Relaxed crystal structures

NaHf3N4 (C2/m), relaxed in r2SCAN:
{"group": "C2/m", "cell": {"a": 10.685, "b": 3.215, "c": 5.587, "beta": 101.34}, "sites": [["Na", "2a", 0, 0, 0], ["Hf", "2d", 0, 0.5, 0.5], ["Hf", "4i", 0.2576, 0, 0.7583], ["N", "4i", 0.1271, 0, 0.39], ["N", "4i", 0.3607, 0, 0.1417]]}
